Relaxed crystal structures

Ag3BiTe4 (R3m), relaxed in r2SCAN+rVV10:
{"group": "R3m", "cell": {"a": 4.381, "c": 45.227}, "sites": [["Ag", "3a", 0, 0, 0.4727], ["Ag", "3a", 0, 0, 0.8868], ["Ag", "3a", 0, 0, 0.3014], ["Bi", "3a", 0, 0, 0.7059], ["Te", "3a", 0, 0, -0.005], ["Te", "3a", 0, 0, 0.4109], ["Te", "3a", 0, 0, 0.8267], ["Te", "3a", 0, 0, 0.2421]]}
